Relaxed structures: amorphous Zn58Si20Sn12In10 oxide

A learned potential made each cell by melting and quenching, and DFT then relaxed it at 0 K.

A cell of the glass, with its volume free (In4O56Si8Sn5Zn24), relaxed in r2SCAN+rVV10:
97
Lattice="10.7643 0 0 0 10.7643 0 0 0 10.7643" pbc="T T T"
In 1.606 0.002 0.519
O 7.355 0.431 0.533
O 8.769 2.653 0.465
O 0.831 4.186 0.541
O 3.851 8.031 0.548
O 10.223 10.704 0.48
Zn 4.175 3.528 0.656
Zn 5.97 9.843 0.745
O 8.163 5.816 0.907
O 1.865 6.359 0.93
Si 6.674 6.598 1.075
O 6.046 3.203 1.283
O 6.83 8.201 1.398
Si 2.6 7.685 1.546
O 1.54 8.911 1.547
Zn 7.795 3.979 1.61
Sn 8.969 0.929 1.707
Si 1.63 4.91 1.748
O 4.935 0.32 1.874
O 3.122 4.336 2.116
O 2.319 0.77 2.378
Zn 9.728 5.777 2.388
O 5.989 5.933 2.393
Zn 10.692 8.984 2.704
Zn 5.897 1.976 2.822
O 10.368 1.892 2.942
O 9.558 7.531 2.868
Si 3.795 0.493 2.99
O 0.682 5.133 3.041
O 3.14 7.277 3.006
O 7.749 1.872 3.139
O 8.978 10.176 3.059
O 8.53 4.494 3.348
Zn 4.193 5.647 3.296
In 7.762 8.413 3.277
Zn 0.981 0.835 3.815
O 4.267 1.785 3.908
O 3.794 10.03 4.06
Zn 7.015 5.414 4.176
O 0.934 9.56 4.239
Sn 9.232 2.873 4.31
O 6.473 9.797 4.274
O 5.199 4.821 4.742
Zn 2.553 8.165 4.726
Zn 8.054 0.079 4.795
O 7.51 7.102 4.9
Si 5.056 9.597 5.075
Zn 0.656 5.402 5.174
O 4.577 8.083 5.339
O 10.505 3.77 5.52
O 0.749 1.087 5.727
O 8.482 1.668 5.724
O 2.076 6.482 5.667
Zn 3.993 1.535 5.817
O 9.121 9.402 5.875
Sn 0.298 9.923 6.128
O 7.302 4.284 6.162
Si 5.654 4.387 6.247
O 5.067 10.628 6.335
O 10.007 6.451 6.571
Sn 8.332 7.702 6.598
O 2.125 9.118 6.606
O 5.118 2.924 6.675
Zn 0.409 2.584 6.953
Zn 5.058 7.381 7.007
O 5.234 5.511 7.348
O 6.649 8.441 7.295
Zn 2.042 7.319 7.394
In 7.882 2.697 7.466
O 3.07 1.404 7.561
Zn 6.207 10.103 8.025
Zn 2.218 10.523 8.044
O 0.23 10.051 8.107
Si 10.063 6.238 8.223
Zn 4.863 1.809 8.26
O 9.64 1.969 8.349
O 1.14 3.746 8.331
O 6.745 1.122 8.482
O 8.746 7.195 8.571
O 3.761 7.499 8.643
O 0.779 6.677 8.746
O 9.553 4.869 8.949
Zn 2.594 2.668 9.061
O 6.994 3.695 9.172
Zn 4.725 5.587 9.204
Zn 10.101 0.34 9.339
Zn 7.782 5.487 9.593
Zn 1.696 5.279 9.683
O 5.31 9.469 9.692
O 2.677 9.73 9.747
O 3.407 4.41 9.84
Si 3.908 8.671 9.8
In 10.463 3.144 9.906
O 1.268 1.56 10.011
O 4.648 1.988 10.171
Sn 6.696 2.098 10.382
O 6.076 6.305 10.356

A cell of the glass, with its volume free (In4O58Si9Sn5Zn24), relaxed in r2SCAN+rVV10:
100
Lattice="10.8176 0 0 0 10.8176 0 0 0 10.8176" pbc="T T T"
Zn 6.966 0.727 0.342
Si 4.47 6.219 0.426
O 6.144 2.566 0.5
O 0.541 6.238 0.637
O 0.128 2.533 0.723
O 5.298 7.642 0.686
O 5.415 10.343 0.677
Zn 10.768 8.145 0.83
Zn 0.396 0.648 0.885
O 5.409 5.007 0.963
Zn 2.033 3.095 1.268
O 8.355 4.361 1.286
O 3.137 6.318 1.321
O 8.906 7.471 1.374
O 8.526 0.93 1.49
Zn 9.704 5.68 1.512
O 10.709 9.861 1.728
Zn 9.216 2.684 1.809
Si 1.644 6.066 1.84
Zn 5.203 3.247 2.12
O 3.521 2.267 2.277
O 1.506 4.574 2.439
O 7.174 9.43 2.452
Zn 5.356 9.964 2.649
Sn 8.974 10.143 2.608
O 1.197 7.248 2.891
Zn 7.659 7.629 2.912
O 3.41 10.03 2.872
O 6.608 3.331 3.404
Zn 7.813 4.751 3.525
O 1.127 0.929 3.628
O 10.054 2.792 3.633
O 9.665 5.517 3.556
Zn 2.655 8.439 3.599
Sn 3.14 1 3.794
Zn 0.385 4.301 4.031
O 6.803 6.367 3.968
O 9.159 8.602 4.099
O 5.322 0.659 4.276
O 3.705 6.931 4.25
O 9.39 0.371 4.35
Si 10.619 1.473 4.37
In 10.548 7.146 4.567
O 5.651 8.98 4.687
Zn 6.215 2.26 4.858
O 3.304 2.448 5.176
Sn 5.434 7.039 5.249
O 1.705 4.7 5.363
O 1.374 8.215 5.353
Si 5.053 10.287 5.444
O 3.406 10.455 5.563
Zn 8.958 9.776 5.69
O 0.145 1.802 5.933
Si 2.915 3.765 5.999
O 4.172 4.852 6.058
In 2.622 6.609 6.073
O 6.82 3.013 6.44
O 10.107 6.079 6.454
Zn 1.871 9.641 6.525
O 5.834 10.568 6.814
O 6.545 6.254 6.85
O 4.297 7.639 6.861
O 10.766 10.26 7.048
Zn 5.705 4.478 7.144
O 8.337 8.758 7.146
O 8.733 1.027 7.231
Si 10.338 1.047 7.236
Zn 8.317 6.733 7.311
O 2.576 3.513 7.564
O 1.585 6.506 7.889
Si 0.041 5.947 7.954
Sn 7.309 2.194 8.158
Zn 4.485 10.438 8.214
O 2.545 9.894 8.294
Zn 5.317 6.995 8.44
Zn 7.159 9.791 8.395
O 0.138 1.646 8.591
In 9.948 8.995 8.622
O 4.104 1.342 8.781
O 0.264 4.567 8.751
O 9.781 6.9 8.775
In 2.181 1.913 8.886
O 5.898 3.661 8.885
Zn 2.452 4.966 9.049
O 6.798 0.676 9.234
O 5.449 8.915 9.199
O 8.428 3.268 9.45
O 4.061 6.067 9.669
O 7.046 6.165 9.655
Zn 10.309 3.2 9.807
O 8.407 9.314 9.934
Si 2.091 9.736 9.85
O 0.713 8.887 9.961
Zn 4.636 2.582 10.096
O 2.781 3.414 10.315
O 1.846 0.405 10.465
Sn 7.003 4.337 10.542
Zn 7.912 7.578 10.536
O 3.255 8.978 10.675
Si 4.879 9.039 10.741

A cell of the glass, with its volume free (In4O56Si8Sn5Zn24), relaxed in r2SCAN+rVV10:
97
Lattice="10.6421 0 0 0 10.6421 0 0 0 10.6421" pbc="T T T"
Zn 1.95 1.678 0.046
O 7.568 8.066 0.03
In 0.326 9.652 0.015
O 5.014 8.454 0.25
Sn 9.021 6.72 0.481
O 0.089 7.752 0.495
O 5.218 0.299 0.699
O 5.755 3.256 0.904
O 2.26 10.109 0.92
O 9.351 3.079 1.02
O 7.558 5.439 1.043
In 4.517 6.624 1.001
Zn 6.553 9.524 1.005
Zn 9.096 1.015 1.235
Si 0.169 3.801 1.18
O 3.544 4.858 1.194
Zn 1.454 6.584 1.17
O 3.308 2.29 1.277
O 10.557 5.382 1.312
Si 4.275 3.52 1.66
Sn 7.539 3.599 1.822
O 9.764 9.943 1.919
Zn 3.888 0.617 1.989
O 2.813 7.376 2.207
O 7.652 1.69 2.423
O 0.903 3.221 2.529
O 8.86 7.391 2.487
Zn 2.246 9.166 2.644
O 7.318 9.49 2.811
O 5.461 7.003 2.892
Si 8.887 8.971 2.863
Zn 7.265 6.258 3.03
O 4.696 3.518 3.245
O 3.302 0.057 3.646
O 7.568 4.418 3.597
Zn 3.648 6.919 3.923
Zn 7.301 1.042 4.123
Si 0.843 2.88 4.123
O 1.268 8.871 4.308
O 0.237 1.39 4.391
In 6.171 8.585 4.385
O 9.258 9.094 4.458
O 2.724 5.489 4.821
Zn 1.755 0.218 4.871
Zn 8.783 4.022 4.948
Zn 4.514 0.651 5.032
O 2.288 2.793 4.957
O 0.026 3.999 4.984
Sn 3.999 3.978 5.037
O 7.203 6.84 5.002
O 4.304 8.268 5.12
O 6.248 10.53 5.146
Si 10.633 8.786 5.299
O 8.206 2.182 5.55
O 4.935 2.415 5.922
Zn 1.353 6.059 6.13
Zn 9.779 1.059 6.181
O 5.235 5.237 6.184
O 10.562 7.437 6.216
Si 6.714 5.992 6.29
O 0.173 10.038 6.338
O 3.091 0.191 6.49
O 7.771 4.724 6.593
Zn 3.827 8.978 6.722
Zn 1.239 3.344 6.793
Sn 7.322 2.551 7.332
O 2.766 6.818 7.349
O 0.488 1.754 7.541
O 6.668 7.052 7.482
O 0.546 4.954 7.608
O 8.305 0.786 7.727
Zn 1.487 0.024 7.827
In 3.901 1.902 7.756
O 3.058 3.841 7.81
Zn 4.266 5.437 7.968
Zn 9.279 4.963 8.054
Zn 10.099 7.907 8.131
O 5.797 2.266 8.559
O 3.902 8.637 8.631
O 6.612 9.615 8.584
O 8.605 3.286 8.68
Si 2.543 7.665 8.718
O 1.315 8.764 8.686
Si 8.02 10.346 8.933
O 9.396 9.491 9.034
Zn 10.013 2.104 9.13
O 9.276 6.481 9.134
O 2.872 0.797 9.178
Zn 1.745 4.809 9.173
Sn 6.129 7.783 9.251
O 5.148 6.061 9.553
O 2.36 6.571 9.914
Zn 3.818 9.95 10.242
O 7.807 0.552 10.347
Zn 6.12 1.66 10.379
O 0.076 1.032 10.535
O 1.041 3.522 10.461

A cell of the glass, with its volume free (In4O56Si8Sn5Zn24), relaxed in r2SCAN+rVV10:
97
Lattice="10.5739 0 0 0 10.5739 0 0 0 10.5739" pbc="T T T"
O 7.647 2.07 0.071
O 10.342 3.574 0.08
Si 7.282 5.612 0.078
O 1.997 2.265 0.199
O 2.032 9.745 0.307
Zn 3.184 0.77 0.466
Si 0.4 2.128 0.542
Zn 1.642 4.888 0.478
O 0.779 6.764 0.524
Zn 8.497 0.33 0.627
O 6.068 4.81 0.746
Sn 5.482 9.292 0.834
Zn 9.619 7.793 0.902
O 8.47 6.179 1.027
In 2.584 7.778 0.993
O 4.964 0.631 1.177
O 3.3 5.735 1.201
Zn 6.297 2.114 1.469
Zn 9.539 4.639 1.649
Zn 0.66 10.15 1.703
O 9.39 9.533 1.765
O 0.136 1.559 2.062
O 6.765 8.547 2.136
O 0.874 4.34 2.23
Sn 4.724 4.877 2.235
O 4.173 8.459 2.162
O 7.532 0.98 2.655
O 5.52 3.17 2.894
O 1.503 8.808 2.917
Zn 9.132 1.997 3.153
O 8.579 3.88 3.154
O 6.071 6.054 3.202
Zn 8.186 9.733 3.3
Si 6.639 7.549 3.42
Si 1.538 4.832 3.591
O 3.168 4.726 3.712
Zn 3.753 9.414 3.703
O 1.033 6.35 3.83
O 8.149 7.76 3.928
Zn 6.071 1.376 4.09
Si 1.369 7.874 4.237
Zn 6.932 4.373 4.373
O 4.406 0.443 4.475
O 5.624 8.125 4.64
Zn 9.628 4.126 4.833
O 1.02 3.962 4.88
O 2.86 8.014 4.926
O 1.602 0.668 5.092
O 7.395 10.397 5.08
O 9.529 2.069 5.154
O 0.161 8.274 5.262
O 5.195 4.756 5.4
Zn 3.347 3.938 5.543
O 8.442 5.384 5.52
Zn 9.06 7.252 5.524
O 6.77 2.521 5.591
In 4.318 6.635 5.594
Zn 0.783 2.252 5.853
Zn 0.45 9.953 6.075
Sn 3.289 0.617 6.165
Sn 6.273 9.169 6.307
Sn 8.164 1.309 6.447
O 2.869 5.522 6.713
O 3.682 2.498 6.763
Zn 5.698 3.534 6.942
O 7.885 8.073 6.933
O 4.424 9.773 6.942
O 9.562 10.573 7.233
O 5.298 7.51 7.328
Zn 8.398 5.468 7.478
O 1.807 10.252 7.522
O 6.898 0.102 7.636
O 6.555 5.224 7.635
O 0.95 2.418 7.776
O 8.59 2.612 8.049
O 10.147 5.632 8.042
Si 2.852 5.771 8.324
Si 5.74 6.368 8.413
Zn 0.373 0.675 8.508
Zn 0.011 3.886 8.633
O 2.222 7.254 8.629
In 8.316 9.278 8.584
Zn 2.73 2.549 8.713
O 6.045 2.719 8.721
In 3.131 9.278 8.747
O 4.368 5.683 8.911
O 3.78 0.843 9.106
Zn 5.699 0.796 9.065
O 2.1 4.546 9.114
Zn 0.303 7.023 9.112
Si 7.559 2.959 9.284
O 9.802 8.507 9.634
O 7.979 4.489 9.683
O 6.718 6.828 9.669
O 4.365 8.356 10.076
O 10.247 0.932 10.238
O 6.973 9.977 10.172

A cell of the glass, with its volume free (In4O58Si9Sn5Zn24), relaxed in r2SCAN+rVV10:
100
Lattice="10.7972 0 0 0 10.7972 0 0 0 10.7972" pbc="T T T"
O 7.778 0.776 0.162
In 4.186 8.802 0.213
O 7.188 3.74 0.313
Sn 7.139 5.947 0.31
O 9.174 6.179 0.258
O 6.218 7.741 0.349
Zn 8.814 2.484 0.385
O 5.149 4.992 0.772
Zn 9.279 9.862 0.831
O 1.997 5.973 0.924
O 2.564 0.123 1.074
O 5.038 2.218 1.174
Zn 6.21 0.628 1.416
Si 5.831 3.624 1.369
O 1.275 2.91 1.503
O 5.231 9.847 1.635
O 0.351 7.757 1.868
O 2.774 8.357 1.879
In 3.061 1.859 2.14
Si 1.812 7.025 2.112
O 9.472 2.651 2.188
O 10.611 5.032 2.206
Sn 9.457 6.696 2.231
O 7.461 6.171 2.287
O 8.545 8.64 2.29
O 10.388 10.622 2.269
Si 0.054 3.479 2.469
In 6.426 8.335 2.473
Sn 1.502 9.94 2.499
O 6.299 3.751 2.931
O 7.227 0.621 3.145
Zn 9.077 1.131 3.248
O 3.531 3.461 3.354
O 2.041 6.426 3.629
O 5.104 7.037 3.599
O 2.218 0.651 3.663
Zn 6.314 5.52 3.735
Zn 2.134 4.565 3.874
Zn 9.81 9.383 3.858
O 0.605 3.283 4.007
Zn 5.093 2.855 4.24
O 9.534 6.7 4.224
O 0.921 9.045 4.213
O 4.91 0.916 4.349
O 6.164 9.346 4.41
Si 6.35 0.159 4.453
Zn 0.742 1.498 4.804
O 9.831 0.611 4.911
Zn 2.066 7.765 5.115
O 7.057 6.645 5.297
Zn 3.287 10.793 5.303
Si 8.566 7.258 5.378
O 8.657 8.887 5.368
Sn 5.264 7.794 5.485
O 3.572 8.877 5.659
O 7.044 0.596 5.871
O 5.579 3.445 6.023
O 1.659 0.732 6.283
O 4.519 5.975 6.345
In 8.97 10.612 6.586
O 3.036 3.802 6.771
Si 4.577 4.432 6.848
O 9.186 6.811 6.8
O 1.784 6.861 6.933
Zn 5.889 1.701 6.969
O 4.144 0.853 7.152
Zn 0.058 7.572 7.186
O 5.707 8.316 7.432
Sn 2.405 1.989 7.538
O 0.488 3.067 7.486
Zn 1.572 5.022 7.669
O 10.383 9.407 7.675
O 8.495 3.666 8.026
Zn 4.654 9.95 8.002
Zn 8.592 5.694 8.152
Zn 5.198 6.595 8.345
O 8.503 0.468 8.438
O 5.097 4.497 8.396
Si 10.076 3.557 8.48
O 10.437 5.181 8.649
Zn 2.433 7.83 8.606
O 6.298 1.826 8.896
Zn 6.751 3.661 8.985
O 7.054 6.254 9.101
O 0.533 7.751 9.341
Si 10.352 9.104 9.29
O 3.17 9.555 9.263
Si 7.223 0.575 9.382
Zn 7.078 8.386 9.356
O 6.175 10.112 9.385
O 2.386 1.811 9.47
O 2.054 4.706 9.516
O 3.885 7.076 9.687
O 10.204 2.848 9.938
O 8.878 8.803 9.918
Zn 1.912 0.055 10.049
O 0.117 10.254 10.266
Zn 1.34 3.152 10.401
Zn 0.387 5.997 10.386
Zn 3.494 5.376 10.597

A cell of the glass, with its volume free (In4O56Si8Sn5Zn24), relaxed in r2SCAN+rVV10:
97
Lattice="10.611 0 0 0 10.611 0 0 0 10.611" pbc="T T T"
Zn 4.313 10.57 0.072
Zn 10.13 2.869 0.224
O 10.295 7.017 0.174
O 4.207 1.801 0.701
O 9.912 0.33 0.852
Si 6.068 5.493 0.931
O 2.507 10.008 0.892
Zn 2.74 3.243 1.066
In 3.524 7.959 1.45
O 5.109 9.516 1.536
O 0.919 3.015 1.569
O 5.529 6.907 1.577
Zn 7.841 3.049 1.746
O 1.715 6.645 1.921
Sn 6.866 8.554 1.926
Sn 10.291 7.06 2.149
O 6.537 4.539 2.16
O 8.318 7.195 2.261
Zn 5.088 2.245 2.35
Si 9.689 10.345 2.356
O 3.821 3.859 2.538
O 0.038 9.019 2.586
O 8.104 10.077 2.574
Zn 2.965 0.02 2.715
O 6.837 1.964 3.089
O 9.194 3.491 3.088
Zn 2.505 5.394 3.157
O 10.253 0.804 3.403
O 3.049 8.782 3.371
Sn 0.457 2.813 3.494
O 4.495 0.881 3.788
In 5.238 4.669 3.904
Zn 6.488 0.163 3.952
O 6.344 8.751 4.029
O 2.085 1.418 4.061
O 0.178 6.772 4.116
Zn 1.35 8.435 4.175
O 1.47 4.311 4.331
O 3.963 6.205 4.28
Zn 4.533 8.079 4.447
In 8.169 2.605 4.74
Si 3.512 1.637 4.888
O 3.924 3.181 5.224
O 8.654 5.471 5.241
Zn 0.355 0.479 5.259
O 10.284 2.318 5.32
O 6.485 3.92 5.393
Si 9.981 6.358 5.479
O 7.363 0.867 5.625
Zn 7.447 8.069 5.63
O 1.351 9.462 5.792
O 6.546 6.39 6.006
Zn 2.321 4.604 6.081
O 9.489 7.795 6.094
O 3.575 0.899 6.311
Si 7.437 4.959 6.306
O 4.198 8.384 6.358
O 0.3 5.491 6.495
O 9.58 10.459 6.561
Zn 10.37 3.562 6.745
O 8.44 3.573 6.825
Si 8.001 0.117 6.934
Zn 4.824 3.418 6.929
Zn 4.882 6.701 6.975
O 7.222 9.312 7.139
O 3.791 5.154 7.342
Sn 3.4 9.861 7.327
O 1.597 3.191 7.358
Sn 0.111 8.985 7.394
O 6.914 4.903 7.968
O 0.903 7.364 8.215
O 7.932 0.929 8.328
O 5.605 2.514 8.322
O 1.732 10.018 8.314
Zn 10.276 5.89 8.434
O 8.556 6.825 8.538
Zn 7.515 2.842 8.561
O 5.846 7.134 8.763
Zn 6.254 9.053 8.861
O 4.634 10.081 8.874
Si 1.4 3.266 8.954
Si 7.134 6.174 8.958
O 9.934 9.581 9.196
O 0.105 4.24 9.3
Zn 3.73 5.609 9.284
O 0.882 1.883 9.631
O 2.732 3.8 9.743
Zn 4.743 2.955 9.87
Zn 8.94 8.115 10.002
Zn 8.426 0.373 10.118
Zn 1.41 7.232 10.065
O 3.242 7.256 10.136
In 0.977 10.518 10.206
O 8.255 2.509 10.532
O 7.331 5.749 10.524
O 7.412 9.178 10.539
O 4.967 4.787 10.591
